Relaxed structures: P3121 GeO2(10-10) on C2/m NiPS3(001)

2 cells of GeO2(10-10) on 1 of NiPS3(001), with [0001] along [100]; the film is strained by +2.7% and +1.9% in the plane and −1.3% along its normal. The learned potential PET-MAD placed the film on the substrate, for up to three pairs of terminations. DFT then relaxed up to 6 Å on each side of the interface, with the rest of the substrate held and the rest of the film rigid, and the same atoms of each slab alone.

The interface (30 Ge, 16 Ni, 60 O, 16 P and 48 S atoms), relaxed in r2SCAN+rVV10:
170
Lattice="5.8008 0 0 0 10.0412 0 0 0 60.48" pbc="T T F"
S 2.509 0.794 7.901
S 5.338 2.51 7.893
S 2.509 4.227 7.901
S 5.409 5.814 7.901
S 2.437 7.531 7.893
S 5.409 9.248 7.901
P 1.52 2.51 8.344
P 4.42 7.531 8.344
Ni 4.413 0.839 9.423
Ni 4.413 4.181 9.423
Ni 1.512 5.86 9.423
Ni 1.512 9.202 9.423
P 1.505 2.51 10.503
P 4.405 7.531 10.503
S 0.516 0.794 10.945
S 0.516 4.227 10.945
S 3.416 5.814 10.945
S 3.416 9.248 10.945
S 3.488 2.51 10.953
S 0.587 7.531 10.953
S 4.422 0.794 14.231
S 1.45 2.51 14.223
S 4.422 4.227 14.231
S 1.521 5.814 14.231
S 4.35 7.531 14.223
S 1.521 9.248 14.231
P 3.433 2.51 14.673
P 0.532 7.531 14.673
Ni 0.525 0.839 15.753
Ni 0.525 4.181 15.753
Ni 3.425 5.86 15.753
Ni 3.425 9.202 15.753
P 3.418 2.51 16.832
P 0.517 7.531 16.832
S 2.429 0.794 17.275
S 5.401 2.51 17.283
S 2.429 4.227 17.275
S 5.329 5.814 17.275
S 2.5 7.531 17.283
S 5.329 9.248 17.275
S 0.534 0.794 20.56
S 3.363 2.51 20.552
S 0.534 4.227 20.56
S 3.434 5.814 20.56
S 0.462 7.531 20.552
S 3.434 9.248 20.56
P 5.345 2.51 21.003
P 2.445 7.531 21.003
Ni 2.438 0.839 22.082
Ni 2.438 4.181 22.082
Ni 5.338 5.86 22.082
Ni 5.338 9.202 22.082
P 5.331 2.51 23.162
P 2.43 7.531 23.162
S 4.342 0.794 23.604
S 1.513 2.51 23.612
S 4.342 4.227 23.604
S 1.441 5.814 23.604
S 4.413 7.531 23.612
S 1.441 9.248 23.604
S 2.446 0.791 26.887
S 5.271 2.514 26.884
S 2.452 4.23 26.892
S 5.348 5.809 26.891
S 2.367 7.53 26.878
S 5.348 9.249 26.886
P 1.456 2.511 27.335
P 4.354 7.53 27.33
Ni 4.353 0.837 28.408
Ni 4.353 4.184 28.421
Ni 1.454 5.859 28.413
Ni 1.45 9.204 28.411
P 1.445 2.507 29.498
P 4.346 7.535 29.491
S 0.45 0.788 29.948
S 3.433 2.503 29.933
S 0.46 4.235 29.944
S 0.531 7.53 29.93
S 3.352 9.255 29.936
S 3.355 5.815 29.952
O 1.873 2.63 32.752
O 4.803 3.142 32.762
O 1.932 7.607 32.773
O 4.835 8.092 32.758
Ge 3.409 2.535 33.625
Ge 0.504 3.301 33.639
Ge 0.544 8.275 33.623
Ge 3.45 7.536 33.671
O 0.971 9.945 33.946
O 3.664 0.872 34.047
O 0.965 4.957 33.982
O 3.694 5.878 34.121
Ge 2.435 0.013 34.937
Ge 2.435 5.024 34.971
O 3.08 3.409 35.134
O 3.123 8.46 35.145
O 0.148 2.574 35.188
O 0.179 7.593 35.192
O 1.964 0.697 36.462
O 1.964 5.702 36.498
Ge 0.559 1.746 36.649
Ge 0.562 6.76 36.656
O 4.896 0.855 36.982
O 4.894 5.877 36.982
O 1.025 2.846 37.93
O 1.025 7.867 37.93
O 3.797 3.611 38.249
O 3.797 8.631 38.249
Ge 4.358 0.223 38.515
Ge 4.358 5.244 38.515
Ge 2.449 2.729 38.942
Ge 2.449 7.75 38.942
O 2.996 1.091 39.202
O 2.996 6.111 39.202
O 5.796 0.348 39.517
O 5.796 5.369 39.517
O 1.916 3.363 40.48
O 1.916 8.384 40.48
Ge 0.501 4.334 40.83
Ge 0.501 9.355 40.83
O 4.882 3.362 41.179
O 4.882 8.383 41.179
O 1.025 0.336 42.141
O 1.025 5.357 42.141
O 3.797 1.101 42.46
O 3.797 6.121 42.46
Ge 4.358 2.733 42.726
Ge 4.358 7.754 42.726
Ge 2.449 0.219 43.153
Ge 2.449 5.239 43.153
O 2.996 3.601 43.413
O 2.996 8.621 43.413
O 5.796 2.859 43.727
O 5.796 7.879 43.727
O 1.916 0.853 44.691
O 1.916 5.874 44.691
Ge 0.501 1.824 45.04
Ge 0.501 6.845 45.04
O 4.882 0.852 45.389
O 4.882 5.872 45.389
O 1.025 2.846 46.351
O 1.025 7.867 46.351
O 3.797 3.611 46.671
O 3.797 8.631 46.671
Ge 4.358 0.223 46.936
Ge 4.358 5.244 46.936
Ge 2.458 2.729 47.349
Ge 2.458 7.75 47.349
O 2.986 1.101 47.565
O 2.986 6.122 47.565
O 5.633 0.199 48.128
O 5.633 5.219 48.128
O 1.968 3.477 48.846
O 1.968 8.497 48.846
Ge 5.456 4.523 49.718
Ge 5.456 9.544 49.718
O 4.905 2.865 49.804
O 4.905 7.886 49.804
O 3.904 0.295 50.392
Ge 2.476 4.158 50.38
O 3.904 5.316 50.392
Ge 2.476 9.179 50.38
O 0.997 0.005 50.727
O 0.997 5.026 50.727
Ge 4.348 2.057 51.349
Ge 4.348 7.077 51.349
O 2.772 2.865 51.476
O 2.772 7.886 51.476
O 5.334 1.717 52.575
O 5.334 6.737 52.575

The strained slab of P3121 GeO2(10-10) alone (30 Ge and 60 O atoms), relaxed in r2SCAN+rVV10:
90
Lattice="5.8008 0 0 0 10.0412 0 0 0 33.6" pbc="T T F"
O 1.913 2.623 6.893
O 4.829 3.111 6.893
O 1.913 7.643 6.893
O 4.829 8.131 6.892
Ge 3.437 2.537 7.785
Ge 0.532 3.278 7.769
Ge 3.437 7.557 7.784
Ge 0.532 8.298 7.769
O 0.972 4.941 8.11
O 0.972 9.962 8.109
O 3.68 0.876 8.225
O 3.681 5.897 8.225
Ge 2.441 0.015 9.097
Ge 2.441 5.036 9.097
O 0.172 2.571 9.327
O 3.112 3.432 9.279
O 0.173 7.591 9.327
O 3.112 8.452 9.278
O 1.967 0.691 10.623
O 1.968 5.712 10.623
Ge 0.563 1.744 10.794
Ge 0.563 6.765 10.794
O 4.897 0.858 11.122
O 4.897 5.879 11.122
O 1.03 2.847 12.071
O 1.03 7.867 12.071
O 3.801 3.611 12.391
O 3.801 8.632 12.391
Ge 4.362 0.223 12.656
Ge 4.362 5.244 12.656
Ge 2.454 2.729 13.084
Ge 2.454 7.75 13.084
O 3 1.091 13.344
O 3 6.112 13.344
O 5.8 0.349 13.658
O 5.8 5.37 13.658
O 1.92 3.364 14.621
O 1.92 8.384 14.621
Ge 0.505 4.335 14.971
Ge 0.505 9.355 14.971
O 4.886 3.362 15.32
O 4.886 8.383 15.32
O 1.03 0.337 16.282
O 1.03 5.357 16.282
O 3.801 1.101 16.602
O 3.801 6.122 16.602
Ge 4.362 2.734 16.867
Ge 4.362 7.754 16.867
Ge 2.454 0.219 17.294
Ge 2.454 5.24 17.294
O 3 3.601 17.554
O 3 8.622 17.554
O 5.8 2.859 17.869
O 5.8 7.88 17.869
O 1.92 0.854 18.832
O 1.92 5.874 18.832
Ge 0.505 1.824 19.182
Ge 0.505 6.845 19.182
O 4.886 0.852 19.531
O 4.886 5.873 19.531
O 1.03 2.847 20.493
O 1.03 7.867 20.493
O 3.801 3.611 20.812
O 3.801 8.632 20.812
Ge 4.362 0.223 21.078
Ge 4.362 5.244 21.078
Ge 2.462 2.73 21.49
Ge 2.462 7.75 21.49
O 2.99 1.101 21.706
O 2.99 6.122 21.706
O 5.637 0.199 22.269
O 5.637 5.22 22.269
O 1.972 3.477 22.988
O 1.972 8.498 22.988
O 4.909 2.865 23.946
Ge 5.46 4.524 23.86
O 4.909 7.886 23.946
Ge 5.46 9.544 23.86
O 3.908 0.296 24.534
Ge 2.48 4.159 24.521
O 3.908 5.316 24.534
Ge 2.48 9.179 24.521
O 1.001 0.006 24.868
O 1.001 5.026 24.868
Ge 4.353 2.057 25.491
Ge 4.353 7.078 25.491
O 2.776 2.866 25.617
O 2.776 7.886 25.617
O 5.338 1.717 26.716
O 5.338 6.738 26.716

The interface (30 Ge, 16 Ni, 60 O, 16 P and 48 S atoms), relaxed in r2SCAN+rVV10:
170
Lattice="5.8008 0 0 0 10.0412 0 0 0 57.6" pbc="T T F"
S 2.509 0.794 6.689
S 5.338 2.51 6.681
S 2.509 4.227 6.689
S 5.409 5.814 6.689
S 2.437 7.531 6.681
S 5.409 9.248 6.689
P 1.52 2.51 7.131
P 4.42 7.531 7.131
Ni 4.413 0.839 8.211
Ni 4.413 4.181 8.211
Ni 1.512 5.86 8.211
Ni 1.512 9.202 8.211
P 1.505 2.51 9.29
P 4.405 7.531 9.29
S 0.516 0.794 9.733
S 3.488 2.51 9.741
S 0.516 4.227 9.733
S 3.416 5.814 9.733
S 0.587 7.531 9.741
S 3.416 9.248 9.733
S 4.422 0.794 13.018
S 1.45 2.51 13.01
S 4.422 4.227 13.018
S 1.521 5.814 13.018
S 4.35 7.531 13.01
S 1.521 9.248 13.018
P 3.433 2.51 13.461
P 0.532 7.531 13.461
Ni 0.525 0.839 14.54
Ni 0.525 4.181 14.54
Ni 3.425 5.86 14.54
Ni 3.425 9.202 14.54
P 3.418 2.51 15.62
P 0.517 7.531 15.62
S 2.429 0.794 16.062
S 5.401 2.51 16.07
S 2.429 4.227 16.062
S 5.329 5.814 16.062
S 2.5 7.531 16.07
S 5.329 9.248 16.062
S 0.534 0.794 19.348
S 3.363 2.51 19.34
S 0.534 4.227 19.348
S 3.434 5.814 19.348
S 0.462 7.531 19.34
S 3.434 9.248 19.348
P 5.345 2.51 19.79
P 2.445 7.531 19.79
Ni 2.438 0.839 20.87
Ni 2.438 4.181 20.87
Ni 5.338 5.86 20.87
Ni 5.338 9.202 20.87
P 5.331 2.51 21.949
P 2.43 7.531 21.949
S 4.342 0.794 22.392
S 1.513 2.51 22.4
S 4.342 4.227 22.392
S 1.441 5.814 22.392
S 4.413 7.531 22.4
S 1.441 9.248 22.392
S 2.446 0.792 25.672
S 5.258 2.51 25.667
S 2.447 4.227 25.671
S 5.341 5.81 25.682
S 2.377 7.532 25.672
S 5.343 9.25 25.684
P 1.446 2.51 26.112
P 4.357 7.53 26.152
Ni 4.345 0.84 27.204
Ni 4.345 4.18 27.206
Ni 1.455 5.857 27.183
Ni 1.454 9.206 27.188
P 1.426 2.514 28.274
P 4.367 7.528 28.322
S 0.452 0.785 28.727
S 3.405 2.508 28.734
S 0.453 4.244 28.717
S 3.35 5.803 28.729
S 0.574 7.53 28.694
S 3.356 9.258 28.725
O 4.816 7.481 31.081
O 5.12 2.662 31.238
O 2.371 3.749 32.117
O 2.292 8.768 32.154
Ge 3.949 2.98 32.32
Ge 3.842 7.939 32.304
O 0.54 0.887 32.932
O 0.536 5.88 32.917
O 3.451 1.181 33.243
Ge 2.017 0.027 33.262
Ge 2.018 5.013 33.251
O 3.425 6.206 33.298
O 4.466 8.765 33.825
Ge 4.992 0.386 33.917
O 4.411 3.781 33.918
Ge 4.998 5.423 33.944
O 1.512 4.342 34.793
O 1.541 9.39 34.808
O 5.17 1.089 35.508
O 5.185 6.146 35.523
O 2.518 1.991 36.092
O 2.515 7.009 36.096
Ge 2.008 3.643 36.305
Ge 2.01 8.664 36.312
Ge 3.911 1.123 36.718
Ge 3.911 6.143 36.718
O 3.364 4.505 36.978
O 3.364 9.526 36.978
O 0.564 3.763 37.293
O 0.564 8.784 37.293
O 4.444 1.757 38.256
O 4.444 6.778 38.256
Ge 0.059 2.728 38.606
Ge 0.059 7.749 38.606
O 1.478 1.756 38.955
O 1.478 6.776 38.955
O 5.335 3.751 39.916
O 5.335 8.771 39.916
O 2.563 4.515 40.236
O 2.563 9.536 40.236
Ge 2.002 1.127 40.502
Ge 2.002 6.148 40.502
Ge 3.911 3.633 40.929
Ge 3.911 8.654 40.929
O 3.364 1.995 41.189
O 3.364 7.015 41.189
O 0.564 1.253 41.503
O 0.564 6.273 41.503
O 4.444 4.268 42.466
O 4.444 9.288 42.466
Ge 0.059 0.218 42.816
Ge 0.059 5.238 42.816
O 1.478 4.266 43.165
O 1.478 9.287 43.165
O 5.335 1.24 44.127
O 5.335 6.261 44.127
O 2.563 2.005 44.447
O 2.563 7.025 44.447
Ge 2.002 3.637 44.712
Ge 2.002 8.658 44.712
Ge 3.911 1.123 45.139
Ge 3.911 6.143 45.139
O 3.364 4.505 45.4
O 3.364 9.526 45.4
O 0.564 3.763 45.714
O 0.564 8.784 45.714
O 4.457 1.758 46.672
O 4.457 6.778 46.672
Ge 0.108 2.663 46.999
Ge 0.108 7.684 46.999
O 1.519 1.619 47.176
O 1.519 6.639 47.176
O 5.523 3.49 48.469
O 2.661 4.364 48.531
O 5.523 8.511 48.469
O 2.661 9.385 48.531
Ge 1.988 0.946 48.705
Ge 1.988 5.967 48.705
O 3.226 1.805 49.581
O 3.226 6.825 49.581
O 0.518 0.842 49.689
O 0.518 5.862 49.689
Ge 2.982 3.466 50.022
Ge 0.076 4.2 50.025
Ge 2.982 8.487 50.022
Ge 0.076 9.221 50.025
O 1.453 3.544 50.908
O 4.374 4.045 50.907
O 1.453 8.564 50.908
O 4.374 9.065 50.907

The strained slab of P3121 GeO2(10-10) alone (30 Ge and 60 O atoms), relaxed in r2SCAN+rVV10:
90
Lattice="5.8008 0 0 0 10.0412 0 0 0 33.6" pbc="T T F"
O 2.792 0.118 7.119
O 3.022 5.79 7.081
O 3.118 2.979 7.299
Ge 3.84 4.437 7.886
Ge 2.517 1.586 8.136
O 5.534 4.392 8.238
Ge 3.877 9.481 8.349
O 5.6 9.488 8.465
Ge 2.573 6.531 8.654
O 0.973 1.817 8.866
O 0.906 6.699 9.007
O 3.532 7.918 8.958
O 3.657 0.938 9.339
O 3.478 5.202 9.493
Ge 0.316 0.485 9.823
Ge 0.078 5.322 9.765
O 1.277 4.171 10.311
O 1.591 9.429 10.322
O 5.313 6.183 11.198
O 5.404 1.133 11.286
O 2.573 2.051 11.579
O 2.547 7.044 11.563
Ge 1.979 3.676 11.818
Ge 1.994 8.688 11.831
Ge 3.908 1.131 12.237
Ge 3.908 6.152 12.237
O 3.361 4.514 12.498
O 3.361 9.534 12.498
O 0.561 3.772 12.812
O 0.561 8.792 12.812
O 4.441 1.766 13.775
O 4.441 6.787 13.775
Ge 0.055 2.737 14.125
Ge 0.055 7.757 14.125
O 1.475 1.764 14.474
O 1.475 6.785 14.474
O 5.332 3.759 15.436
O 5.332 8.78 15.436
O 2.56 4.524 15.755
O 2.56 9.544 15.755
Ge 1.999 1.136 16.021
Ge 1.999 6.156 16.021
Ge 3.908 3.642 16.448
Ge 3.908 8.662 16.448
O 3.361 2.003 16.708
O 3.361 7.024 16.708
O 0.561 1.261 17.023
O 0.561 6.282 17.023
O 4.441 4.276 17.986
O 4.441 9.297 17.986
Ge 0.055 0.226 18.336
Ge 0.055 5.247 18.336
O 1.475 4.275 18.684
O 1.475 9.295 18.684
O 5.332 1.249 19.646
O 5.332 6.269 19.646
O 2.56 2.013 19.966
O 2.56 7.034 19.966
Ge 1.999 3.646 20.232
Ge 1.999 8.667 20.232
Ge 3.908 1.131 20.659
Ge 3.908 6.152 20.659
O 3.361 4.514 20.919
O 3.361 9.534 20.919
O 0.561 3.772 21.233
O 0.561 8.792 21.233
O 4.453 1.766 22.191
O 4.453 6.787 22.191
Ge 0.105 2.671 22.518
Ge 0.105 7.692 22.518
O 1.516 1.627 22.695
O 1.516 6.648 22.695
O 5.52 3.499 23.989
O 5.52 8.519 23.989
O 2.657 4.373 24.05
O 2.657 9.393 24.05
Ge 1.985 0.955 24.224
Ge 1.985 5.976 24.224
O 3.223 1.813 25.1
O 3.223 6.834 25.1
O 0.514 0.85 25.208
O 0.514 5.871 25.208
Ge 2.978 3.475 25.541
Ge 0.072 4.209 25.545
Ge 2.978 8.495 25.541
Ge 0.072 9.229 25.545
O 1.45 3.552 26.427
O 4.371 4.053 26.427
O 1.45 8.573 26.427
O 4.371 9.074 26.427
